Relaxed point defects in Tm2Be2O5 (P-1)

Each is one defect in a periodic cell, named by the atoms that it adds and removes. Nearby atoms may have rearranged, and its site needn't be the most stable one. Unless it was free, the lattice is the bulk crystal's, which may come from another functional.

One interstitial H atom (Be20HO50Tm20, charge +1), relaxed in HSE06:
91
Lattice="-7.2924 6.4462 -0.0196 -2.9662 -3.0694 -9.6842 -9.9401 -6.3937 0.023" pbc="T T T"
O -15.681 -5.147 -9.152
O -12.641 1.29 -9.161
O -9.184 1.26 -9.174
O -8.788 -5.156 -9.109
O -12.343 -5.137 -9.054
Tm -12.252 -7.422 -8.771
Tm -16.079 -0.974 -8.774
Tm -12.627 -0.963 -8.792
Tm -9.181 -1.009 -8.809
Tm -5.757 -1.041 -8.798
Be -15.437 -4.267 -7.918
Be -9.091 2.087 -7.863
Be -8.671 -4.311 -7.82
Be -5.28 -4.335 -7.829
Be -12.667 -4.345 -7.692
O -16.016 -2.863 -7.674
O -9.248 -2.881 -7.686
O -5.789 -2.887 -7.7
O -12.584 -2.775 -7.655
O -9.574 3.552 -7.73
O -10.856 -0.62 -7.453
O -13.969 -7.163 -7.415
O -10.499 -7.093 -7.397
O -7.46 -0.72 -7.437
O -14.341 -0.633 -7.431
O -14.239 -4.63 -6.925
O -7.834 -4.697 -6.59
O -11.692 1.736 -6.636
O -8.218 1.693 -6.649
O -11.595 -4.85 -6.398
Be -14.079 -6.07 -6.333
Be -7.715 0.314 -6.301
Be -14.572 0.388 -6.279
Be -11.124 0.389 -6.298
Be -10.775 -6.182 -6.212
Tm -10.882 -2.405 -6.157
Tm -17.795 -2.58 -6.114
Tm -7.455 -2.554 -6.097
Tm -4.018 -2.595 -6.128
Tm -14.332 -2.437 -6.113
H -12.022 -4.567 -5.564
O -10.999 -0.382 -4.956
O -4.084 -0.283 -4.952
O -10.575 -6.837 -4.873
O -14.41 -0.365 -4.928
O -7.544 -0.381 -4.935
O -12.61 -2.776 -4.821
O -16.069 -2.698 -4.792
O -9.221 -2.647 -4.752
O -9.617 3.774 -4.782
O -5.744 -2.634 -4.737
Tm -9.278 -0.462 -3.555
Tm -5.845 -0.471 -3.566
Tm -2.405 -0.515 -3.548
Tm -16.169 -0.424 -3.542
Tm -12.723 -0.391 -3.535
Be -12.496 -3.368 -3.408
Be -9.053 -3.355 -3.388
Be -5.616 -3.349 -3.37
Be -6.003 3.04 -3.426
Be -9.474 3.052 -3.42
O -11.97 -4.743 -3.064
O -8.947 1.684 -3.067
O -8.539 -4.732 -3.028
O -12.357 1.728 -3.048
O -5.51 1.667 -3.05
O -12.743 -2.299 -2.31
O -9.703 4.088 -2.276
O -6.232 4.104 -2.306
O -9.269 -2.316 -2.242
O -5.878 -2.321 -2.23
O -10.596 -6.588 -1.977
O -7.555 -0.156 -1.988
O -4.098 -0.179 -2
O -14.427 -0.113 -1.968
O -10.993 -0.148 -1.991
Be -11.079 -5.127 -1.861
Be -11.456 1.324 -1.857
Be -8.036 1.309 -1.878
Be -4.592 1.283 -1.877
Be -7.637 -5.096 -1.827
Tm -14.438 -2.004 -0.925
Tm -10.997 -2.044 -0.941
Tm -4.113 -2.036 -0.907
Tm -7.944 4.397 -0.935
Tm -7.574 -1.979 -0.843
O -7.939 2.14 -0.568
O -4.487 2.119 -0.572
O -10.994 -4.302 -0.549
O -7.549 -4.263 -0.516
O -11.385 2.141 -0.541

One interstitial H atom (Be20HO50Tm20, atomic moments summing to 0.5 μB), relaxed in HSE06:
91
Lattice="-7.2924 6.4462 -0.0196 -2.9662 -3.0694 -9.6842 -9.9401 -6.3937 0.023" pbc="T T T"
O -12.652 1.262 -9.153
O -9.203 1.26 -9.163
O -15.749 -5.225 -9.098
O -8.786 -5.182 -9.113
O -12.271 -5.144 -9.016
Tm -12.25 -7.406 -8.785
Tm -16.056 -1.086 -8.816
Tm -12.654 -1.046 -8.833
Tm -9.192 -1.017 -8.805
Tm -5.756 -1.039 -8.82
Be -15.337 -4.181 -8.031
Be -12.579 2.098 -7.852
Be -8.678 -4.333 -7.828
Be -9.13 2.081 -7.847
Be -12.655 -4.324 -7.681
O -9.247 -2.896 -7.681
O -5.795 -2.897 -7.704
O -9.58 3.559 -7.732
O -16.084 -2.894 -7.569
O -12.52 -2.762 -7.561
O -14.353 -0.674 -7.455
O -10.869 -0.625 -7.476
O -13.974 -7.16 -7.418
O -10.478 -7.117 -7.408
O -7.479 -0.734 -7.436
O -14.19 -4.613 -6.942
O -11.674 1.744 -6.653
O -7.825 -4.712 -6.605
O -8.311 1.667 -6.61
O -11.538 -4.85 -6.364
Be -14.078 -6.055 -6.349
Be -7.734 0.308 -6.307
Be -14.588 0.361 -6.309
Be -11.11 0.392 -6.327
Be -10.743 -6.204 -6.227
Tm -17.793 -2.6 -6.11
Tm -7.454 -2.562 -6.104
Tm -4.019 -2.591 -6.14
Tm -14.336 -2.453 -6.096
Tm -10.874 -2.387 -6.135
H -11.951 -4.647 -5.506
O -10.98 -0.368 -4.982
O -4.079 -0.252 -4.958
O -10.575 -6.855 -4.876
O -14.431 -0.371 -4.95
O -7.525 -0.382 -4.944
O -16.074 -2.691 -4.76
O -12.61 -2.68 -4.756
O -9.641 3.786 -4.777
O -9.203 -2.636 -4.727
O -5.739 -2.628 -4.75
Tm -9.271 -0.46 -3.56
Tm -5.839 -0.475 -3.577
Tm -12.72 -0.43 -3.566
Tm -2.407 -0.508 -3.544
Tm -16.172 -0.437 -3.538
Be -12.469 -3.328 -3.365
Be -9.069 -3.337 -3.353
Be -5.634 -3.348 -3.382
Be -6.023 3.04 -3.404
Be -9.459 3.064 -3.422
O -11.951 -4.721 -3.084
O -12.439 1.709 -3.065
O -8.889 1.705 -3.1
O -8.57 -4.729 -3.018
O -5.532 1.663 -3.043
O -12.729 -2.283 -2.251
O -9.696 4.097 -2.279
O -6.248 4.098 -2.283
O -9.283 -2.293 -2.213
O -5.873 -2.314 -2.244
O -10.978 -0.116 -2.107
O -10.606 -6.574 -1.967
O -7.546 -0.158 -1.989
O -4.093 -0.169 -2.012
O -14.449 -0.132 -1.997
Be -11.063 -5.093 -1.862
Be -11.503 1.327 -1.889
Be -8.01 1.313 -1.896
Be -4.608 1.282 -1.877
Be -7.637 -5.107 -1.846
Tm -14.442 -1.997 -0.9
Tm -4.117 -2.031 -0.894
Tm -11.007 -1.894 -0.852
Tm -7.962 4.398 -0.922
Tm -7.567 -1.995 -0.841
O -7.939 2.131 -0.577
O -4.505 2.113 -0.575
O -11.381 2.211 -0.622
O -10.991 -4.272 -0.547
O -7.545 -4.283 -0.531

One interstitial H atom (Be20HO50Tm20, charge -1), relaxed in HSE06:
91
Lattice="-7.2924 6.4462 -0.0196 -2.9662 -3.0694 -9.6842 -9.9401 -6.3937 0.023" pbc="T T T"
O -15.829 -5.008 -9.192
O -9.199 1.282 -9.23
O -12.273 -5.168 -9.082
O -8.877 -5.19 -9.077
O -12.638 1.315 -9.141
Tm -12.245 -7.451 -8.789
Tm -16.069 -0.993 -8.774
Tm -12.613 -0.969 -8.776
Tm -9.163 -1.001 -8.784
Tm -5.732 -0.795 -8.55
Be -9.007 2.126 -7.958
Be -5.234 -4.278 -7.824
Be -16.17 -4.435 -7.695
Be -12.182 -4.391 -7.681
O -12.569 -2.833 -7.664
O -9.21 -2.823 -7.71
O -5.727 -2.822 -7.673
O -9.577 3.525 -7.731
Be -9.118 -4.402 -7.641
O -15.955 -2.857 -7.597
O -13.798 -7.168 -7.376
O -10.483 -7.176 -7.41
O -7.558 -0.775 -7.394
O -14.316 -0.657 -7.424
O -10.89 -0.629 -7.44
O -7.881 1.798 -6.959
O -10.767 -4.648 -6.863
O -5.682 0.852 -6.692
O -7.969 -4.754 -6.554
O -11.678 1.751 -6.624
H -13.262 -4.833 -6.521
Be -10.618 -6.072 -6.316
Be -14.182 -6.046 -6.293
Be -14.613 0.373 -6.283
Be -11.133 0.39 -6.293
Be -7.236 0.414 -6.338
Tm -7.481 -2.624 -6.167
Tm -10.85 -2.473 -6.152
Tm -3.998 -2.552 -6.09
Tm -17.767 -2.52 -6.126
Tm -14.291 -2.491 -6.14
O -10.572 -6.731 -4.923
O -14.413 -0.391 -4.942
O -4.064 -0.413 -4.904
O -10.968 -0.317 -4.933
O -7.512 -0.245 -4.902
O -16.045 -2.684 -4.804
O -12.585 -2.652 -4.782
O -9.55 3.739 -4.786
O -5.776 -2.653 -4.748
O -9.188 -2.591 -4.735
Tm -2.398 -0.452 -3.562
Tm -16.171 -0.378 -3.567
Tm -12.7 -0.421 -3.563
Tm -9.24 -0.446 -3.59
Tm -5.825 -0.439 -3.586
Be -12.47 -3.334 -3.409
Be -9.049 -3.321 -3.38
Be -5.633 -3.338 -3.375
Be -9.458 3.079 -3.397
Be -6.006 3.054 -3.443
O -8.488 -4.691 -3.057
O -12.013 -4.716 -3.01
O -12.414 1.726 -3.029
O -8.956 1.705 -3.034
O -5.44 1.714 -3.032
O -6.307 4.122 -2.35
O -12.708 -2.279 -2.294
O -9.724 4.134 -2.28
O -9.319 -2.303 -2.231
O -5.852 -2.294 -2.236
O -4.09 -0.157 -1.965
O -14.447 -0.141 -2.029
O -10.998 -0.115 -1.974
O -7.558 -0.145 -1.956
O -10.587 -6.518 -1.93
Be -7.59 -5.107 -1.87
Be -11.479 1.348 -1.856
Be -11.153 -5.078 -1.778
Be -8.059 1.31 -1.847
Be -4.542 1.309 -1.835
Tm -14.453 -2.05 -0.991
Tm -11.026 -1.959 -0.852
Tm -7.574 -2.015 -0.869
Tm -7.968 4.424 -0.945
Tm -4.141 -1.983 -0.844
O -7.959 2.161 -0.559
O -7.51 -4.309 -0.544
O -11.046 -4.219 -0.492
O -4.454 2.139 -0.527
O -11.381 2.177 -0.543
